Relaxed point defects in Hg2CdTe3 (Cc)

Each is one defect in a periodic cell, named by the atoms that it adds and removes. Nearby atoms may have rearranged, and its site needn't be the most stable one. Unless it was free, the lattice is the bulk crystal's, which may come from another functional.

One interstitial Cl atom (Cd8ClHg16Te24, charge +1), relaxed in HSE06:
49
Lattice="6.6615 -6.9181 -7.5317 6.6615 6.9181 -7.5317 9.3134 -6.9181 7.5376" pbc="T T T"
Hg 15.928 -3.386 -11.287
Hg 12.105 -1.038 -11.286
Te 10.602 1.163 -10.464
Te 10.949 -3.421 -10.353
Te 14.751 -1.028 -10.377
Hg 10.413 1.169 -7.671
Hg 14.629 -5.763 -7.597
Hg 10.689 -3.436 -7.532
Cd 14.638 -1.102 -7.533
Hg 6.673 3.438 -7.545
Hg 18.525 -3.41 -7.429
Te 9.277 -5.766 -6.798
Te 13.117 1.144 -6.765
Te 17.286 -5.787 -6.647
Te 13.359 -3.444 -6.639
Te 9.313 -1.178 -6.604
Te 9.31 3.507 -6.601
Cd 12.577 1.173 -3.996
Cd 9.505 -5.767 -3.95
Cd 5.423 1.154 -3.887
Hg 17.688 -10.153 -3.768
Hg 13.359 -8.13 -3.827
Cd 17.239 -5.773 -3.844
Hg 5.481 -3.577 -3.773
Hg 13.381 -3.424 -3.836
Hg 9.245 -1.216 -3.758
Te 16.022 -8.107 -2.862
Te 12.105 -5.767 -2.888
Te 8.051 1.16 -2.881
Te 11.925 -10.296 -2.769
Te 8.104 -3.581 -2.833
Te 16.024 -3.445 -2.837
Te 4.294 -1.198 -2.838
Te 11.932 -1.232 -2.826
Cd 16.004 -8.077 -0.052
Hg 11.947 -5.753 -0.065
Hg 7.935 -3.509 0.024
Cd 4.034 -1.162 -0.037
Cd 11.912 -1.203 0.001
Hg 15.691 -12.687 0.214
Te 14.578 -10.297 0.947
Te 14.637 -5.786 0.851
Te 6.689 -1.155 0.9
Te 10.63 -8.001 1.012
Te 10.623 -3.5 0.976
Te 14.578 -1.235 0.957
Cl 8.551 -5.771 3.294
Hg 11.004 -8.302 3.818
Te 10.165 -5.76 5.091

One interstitial Cl atom (Cd8ClHg16Te24, atomic moments summing to 0.7 μB), relaxed in HSE06:
49
Lattice="6.6615 -6.9181 -7.5317 6.6615 6.9181 -7.5317 9.3134 -6.9181 7.5376" pbc="T T T"
Hg 15.934 -3.41 -11.32
Hg 12.131 -1.048 -11.283
Te 10.581 1.165 -10.539
Te 10.896 -3.385 -10.348
Te 14.766 -1.058 -10.349
Hg 10.331 1.164 -7.758
Hg 14.607 -5.757 -7.578
Hg 10.648 -3.519 -7.524
Hg 18.552 -3.412 -7.491
Cd 14.613 -1.083 -7.506
Te 13.012 1.142 -6.886
Te 17.282 -5.781 -6.68
Te 9.33 -5.781 -6.566
Te 13.339 -3.439 -6.625
Te 9.295 -1.192 -6.632
Te 9.294 3.514 -6.628
Cd 12.773 1.16 -4.066
Cd 17.211 -5.768 -3.884
Hg 17.565 -10.196 -3.763
Hg 13.322 -8.121 -3.807
Cd 9.576 -5.763 -3.778
Hg 5.5 -3.565 -3.781
Hg 13.351 -3.411 -3.823
Hg 9.242 -1.202 -3.794
Cd 5.381 1.162 -3.79
Te 11.934 -1.187 -2.855
Te 8.041 1.158 -2.869
Te 11.939 -10.349 -2.819
Te 15.999 -8.085 -2.85
Te 12.17 -5.759 -2.77
Te 8.108 -3.554 -2.808
Te 16.004 -3.459 -2.824
Te 4.249 -1.229 -2.842
Hg 15.762 -12.682 0.016
Cd 15.969 -8.091 -0.03
Hg 15.95 -3.452 0.017
Cd 11.933 -1.194 -0.028
Cd 4.012 -1.111 -0.036
Hg 11.974 -5.749 0.07
Hg 7.904 -3.53 0.056
Te 14.592 -10.351 0.929
Te 14.664 -5.78 0.931
Te 6.673 -1.153 0.918
Te 14.592 -1.173 0.944
Te 10.628 -8.039 0.994
Te 10.612 -3.465 0.966
Cl 8.584 -5.794 3.081
Hg 10.894 -8.262 3.812
Te 10.488 -5.762 5.167
